Relaxed structures from a DFT study of SiBrCl adsorbed on Si-terminated TiSi(210) (axes b < c < a)

They can include metastable forms and reference structures, such as a clean host or a free molecule. Learned potentials proposed many of the starting structures, and made any amorphous part.

A slab (BrClSi33Ti32), relaxed in rev-vdW-DF2 with the first 36 atoms held:
67
Lattice="10.9641 0 0 -4.5495 8.8918 0 0 0 25" pbc="T T F"
Si -0.157 1.901 6
Si 4.657 3.206 6
Si -2.432 6.347 6
Si 2.382 7.652 6
Ti 2.087 3.151 6.142
Ti 6.984 4.295 6.142
Ti -0.188 7.597 6.142
Ti 4.709 8.741 6.142
Ti 1.447 0.019 6.636
Ti 6.344 1.162 6.636
Ti -0.828 4.465 6.636
Ti 4.069 5.608 6.636
Si 3.774 1.107 6.778
Si 8.588 2.413 6.778
Si 1.499 5.553 6.778
Si 6.313 6.859 6.778
Si 8.401 0.67 8.426
Si 2.251 1.975 8.426
Si 6.126 5.116 8.426
Si -0.024 6.421 8.426
Ti -0.319 1.92 8.568
Ti 4.578 3.064 8.568
Ti -2.594 6.366 8.568
Ti 2.303 7.51 8.568
Ti 7.73 3.234 9.062
Ti 1.663 4.377 9.062
Ti 5.455 7.68 9.062
Ti -0.612 8.823 9.062
Si 6.182 1.181 9.204
Si -0.907 4.322 9.204
Si 3.907 5.627 9.204
Si -3.182 8.768 9.204
Si -0.155 0.744 10.852
Si 3.72 3.885 10.852
Si -2.43 5.19 10.852
Si 1.445 8.331 10.852
Ti 8.234 0.706 11.042
Ti 2.169 1.827 11.031
Ti 5.958 5.133 11.044
Ti -0.105 6.275 11.027
Ti 5.325 2.011 11.514
Ti -0.749 3.145 11.498
Ti 3.043 6.44 11.479
Ti -3.015 7.582 11.498
Si 1.513 4.351 11.612
Si -0.759 8.803 11.616
Si 7.626 3.133 11.685
Si 5.364 7.562 11.656
Ti 3.584 3.949 13.349
Ti 1.295 8.386 13.348
Ti -0.215 0.642 13.366
Ti -2.494 5.109 13.358
Si 3.854 8.366 13.397
Si 1.312 2.752 13.501
Si -0.959 7.185 13.505
Si 6.173 3.951 13.553
Ti 2.936 0.836 13.765
Ti 0.648 5.28 13.751
Ti 7.862 1.891 13.943
Ti 5.573 6.398 13.925
Si -0.93 3.235 14.143
Si 2.9 6.315 14.13
Si 5.197 1.873 14.183
Si -3.176 7.634 14.152
Si 9.908 0.238 15.613
Cl 8.023 1.142 16.397
Br 5.208 6.907 16.585

A slab (BrClSi33Ti32), relaxed in rev-vdW-DF2 with the first 36 atoms held:
67
Lattice="10.9641 0 0 -4.5495 8.8918 0 0 0 25" pbc="T T F"
Si -0.157 1.901 6
Si 4.657 3.206 6
Si -2.432 6.347 6
Si 2.382 7.652 6
Ti 2.087 3.151 6.142
Ti 6.984 4.295 6.142
Ti -0.188 7.597 6.142
Ti 4.709 8.741 6.142
Ti 1.447 0.019 6.636
Ti 6.344 1.162 6.636
Ti -0.828 4.465 6.636
Ti 4.069 5.608 6.636
Si 3.774 1.107 6.778
Si 8.588 2.413 6.778
Si 1.499 5.553 6.778
Si 6.313 6.859 6.778
Si 8.401 0.67 8.426
Si 2.251 1.975 8.426
Si 6.126 5.116 8.426
Si -0.024 6.421 8.426
Ti -0.319 1.92 8.568
Ti 4.578 3.064 8.568
Ti -2.594 6.366 8.568
Ti 2.303 7.51 8.568
Ti 7.73 3.234 9.062
Ti 1.663 4.377 9.062
Ti 5.455 7.68 9.062
Ti -0.612 8.823 9.062
Si 6.182 1.181 9.204
Si -0.907 4.322 9.204
Si 3.907 5.627 9.204
Si -3.182 8.768 9.204
Si -0.155 0.744 10.852
Si 3.72 3.885 10.852
Si -2.43 5.19 10.852
Si 1.445 8.331 10.852
Ti 8.225 0.701 11.03
Ti 2.171 1.824 11.038
Ti 5.957 5.143 11.042
Ti -0.101 6.27 11.036
Ti 5.326 1.999 11.502
Ti -0.746 3.141 11.508
Ti 3.048 6.445 11.505
Ti -3.029 7.589 11.509
Si 1.518 4.349 11.621
Si 5.344 7.586 11.622
Si -0.764 8.794 11.627
Si 7.632 3.128 11.668
Ti 3.585 3.959 13.346
Ti -0.199 0.631 13.351
Ti -2.476 5.09 13.357
Ti 1.302 8.355 13.369
Si 1.316 2.732 13.52
Si 6.199 3.968 13.518
Si -0.977 7.168 13.515
Si 3.907 8.377 13.47
Ti 2.916 0.813 13.787
Ti 0.674 5.276 13.77
Ti 5.583 6.374 13.777
Ti 7.862 1.918 13.933
Si 5.151 1.944 14.089
Si -0.914 3.206 14.178
Si 2.979 6.295 14.171
Si -3.208 7.623 14.197
Si 5.873 0.248 15.682
Br 7.786 1.397 16.585
Cl 4.541 0.402 17.303

A slab (BrClSi33Ti32), relaxed in rev-vdW-DF2 with the first 36 atoms held:
67
Lattice="10.9641 0 0 -4.5495 8.8918 0 0 0 25" pbc="T T F"
Si -0.157 1.901 6
Si 4.657 3.206 6
Si -2.432 6.347 6
Si 2.382 7.652 6
Ti 2.087 3.151 6.142
Ti 6.984 4.295 6.142
Ti -0.188 7.597 6.142
Ti 4.709 8.741 6.142
Ti 1.447 0.019 6.636
Ti 6.344 1.162 6.636
Ti -0.828 4.465 6.636
Ti 4.069 5.608 6.636
Si 3.774 1.107 6.778
Si 8.588 2.413 6.778
Si 1.499 5.553 6.778
Si 6.313 6.859 6.778
Si 8.401 0.67 8.426
Si 2.251 1.975 8.426
Si 6.126 5.116 8.426
Si -0.024 6.421 8.426
Ti -0.319 1.92 8.568
Ti 4.578 3.064 8.568
Ti -2.594 6.366 8.568
Ti 2.303 7.51 8.568
Ti 7.73 3.234 9.062
Ti 1.663 4.377 9.062
Ti 5.455 7.68 9.062
Ti -0.612 8.823 9.062
Si 6.182 1.181 9.204
Si -0.907 4.322 9.204
Si 3.907 5.627 9.204
Si -3.182 8.768 9.204
Si -0.155 0.744 10.852
Si 3.72 3.885 10.852
Si -2.43 5.19 10.852
Si 1.445 8.331 10.852
Ti 8.233 0.687 11.043
Ti 2.17 1.829 11.026
Ti 5.96 5.152 11.042
Ti -0.106 6.273 11.031
Ti 5.317 1.994 11.48
Ti -0.741 3.136 11.497
Ti 3.05 6.457 11.514
Ti -3.023 7.591 11.499
Si 1.516 4.358 11.615
Si -0.762 8.797 11.612
Si 7.638 3.117 11.656
Si 5.351 7.579 11.686
Ti 3.569 3.943 13.348
Ti 1.308 8.397 13.349
Ti -0.218 0.663 13.358
Si 6.128 3.923 13.4
Ti -2.488 5.084 13.368
Si 1.319 2.739 13.502
Si -0.965 7.197 13.501
Si 3.897 8.4 13.552
Ti 2.922 0.832 13.752
Ti 0.661 5.282 13.764
Ti 7.846 1.957 13.927
Ti 5.583 6.341 13.942
Si 5.174 1.87 14.13
Si -0.898 3.184 14.146
Si -3.206 7.677 14.146
Si 2.918 6.323 14.179
Si 7.677 4.595 15.615
Cl 7.52 2.52 16.438
Br 5.662 5.575 16.538

A slab (BrClSi33Ti32), relaxed in rev-vdW-DF2 with the first 36 atoms held:
67
Lattice="10.9641 0 0 -4.5495 8.8918 0 0 0 25" pbc="T T F"
Si -0.157 1.901 6
Si 4.657 3.206 6
Si -2.432 6.347 6
Si 2.382 7.652 6
Ti 2.087 3.151 6.142
Ti 6.984 4.295 6.142
Ti -0.188 7.597 6.142
Ti 4.709 8.741 6.142
Ti 1.447 0.019 6.636
Ti 6.344 1.162 6.636
Ti -0.828 4.465 6.636
Ti 4.069 5.608 6.636
Si 3.774 1.107 6.778
Si 8.588 2.413 6.778
Si 1.499 5.553 6.778
Si 6.313 6.859 6.778
Si 8.401 0.67 8.426
Si 2.251 1.975 8.426
Si 6.126 5.116 8.426
Si -0.024 6.421 8.426
Ti -0.319 1.92 8.568
Ti 4.578 3.064 8.568
Ti -2.594 6.366 8.568
Ti 2.303 7.51 8.568
Ti 7.73 3.234 9.062
Ti 1.663 4.377 9.062
Ti 5.455 7.68 9.062
Ti -0.612 8.823 9.062
Si 6.182 1.181 9.204
Si -0.907 4.322 9.204
Si 3.907 5.627 9.204
Si -3.182 8.768 9.204
Si -0.155 0.744 10.852
Si 3.72 3.885 10.852
Si -2.43 5.19 10.852
Si 1.445 8.331 10.852
Ti 8.225 0.702 11.03
Ti 2.171 1.824 11.038
Ti 5.957 5.143 11.042
Ti -0.101 6.27 11.036
Ti 5.327 2 11.497
Ti -0.746 3.141 11.509
Ti 3.048 6.446 11.505
Ti -3.028 7.589 11.51
Si 1.517 4.349 11.621
Si 5.345 7.586 11.621
Si -0.764 8.795 11.628
Si 7.633 3.128 11.668
Ti 3.583 3.962 13.346
Ti -0.2 0.63 13.352
Ti -2.476 5.088 13.357
Ti 1.303 8.358 13.368
Si 1.315 2.732 13.52
Si 6.198 3.97 13.517
Si -0.977 7.168 13.517
Si 3.907 8.377 13.468
Ti 2.914 0.81 13.793
Ti 0.673 5.275 13.77
Ti 5.582 6.374 13.777
Ti 7.856 1.916 13.938
Si 5.146 1.947 14.076
Si -0.917 3.203 14.181
Si 2.976 6.296 14.172
Si -3.209 7.621 14.197
Si 5.931 0.29 15.669
Cl 7.726 1.375 16.434
Br 4.488 0.543 17.417

A slab (BrClSi33Ti32), relaxed in rev-vdW-DF2 with the first 36 atoms held:
67
Lattice="10.9641 0 0 -4.5495 8.8918 0 0 0 25" pbc="T T F"
Si -0.157 1.901 6
Si 4.657 3.206 6
Si -2.432 6.347 6
Si 2.382 7.652 6
Ti 2.087 3.151 6.142
Ti 6.984 4.295 6.142
Ti -0.188 7.597 6.142
Ti 4.709 8.741 6.142
Ti 1.447 0.019 6.636
Ti 6.344 1.162 6.636
Ti -0.828 4.465 6.636
Ti 4.069 5.608 6.636
Si 3.774 1.107 6.778
Si 8.588 2.413 6.778
Si 1.499 5.553 6.778
Si 6.313 6.859 6.778
Si 8.401 0.67 8.426
Si 2.251 1.975 8.426
Si 6.126 5.116 8.426
Si -0.024 6.421 8.426
Ti -0.319 1.92 8.568
Ti 4.578 3.064 8.568
Ti -2.594 6.366 8.568
Ti 2.303 7.51 8.568
Ti 7.73 3.234 9.062
Ti 1.663 4.377 9.062
Ti 5.455 7.68 9.062
Ti -0.612 8.823 9.062
Si 6.182 1.181 9.204
Si -0.907 4.322 9.204
Si 3.907 5.627 9.204
Si -3.182 8.768 9.204
Si -0.155 0.744 10.852
Si 3.72 3.885 10.852
Si -2.43 5.19 10.852
Si 1.445 8.331 10.852
Ti 8.234 0.7 11.04
Ti 2.172 1.828 11.043
Ti 5.951 5.147 11.034
Ti -0.107 6.271 11.033
Ti 5.322 2 11.507
Ti -0.751 3.146 11.514
Ti 3.053 6.452 11.454
Ti -3.017 7.583 11.516
Si 7.617 3.143 11.625
Si -0.757 8.791 11.624
Si 1.506 4.36 11.658
Si 5.363 7.574 11.668
Ti 1.314 8.409 13.34
Ti -0.189 0.637 13.359
Ti 3.582 3.896 13.353
Ti -2.473 5.071 13.36
Si 1.303 2.716 13.519
Si 6.179 3.939 13.502
Si -0.947 7.162 13.531
Si 3.936 8.434 13.517
Ti 2.95 0.82 13.772
Ti 7.857 1.934 13.779
Ti 0.672 5.25 13.919
Ti 5.567 6.365 13.942
Si 2.898 6.401 13.961
Si 5.25 1.849 14.171
Si -0.932 3.161 14.196
Si -3.19 7.63 14.196
Si 3.458 4.756 15.634
Cl 5.065 5.983 16.547
Br 1.384 5.188 16.756
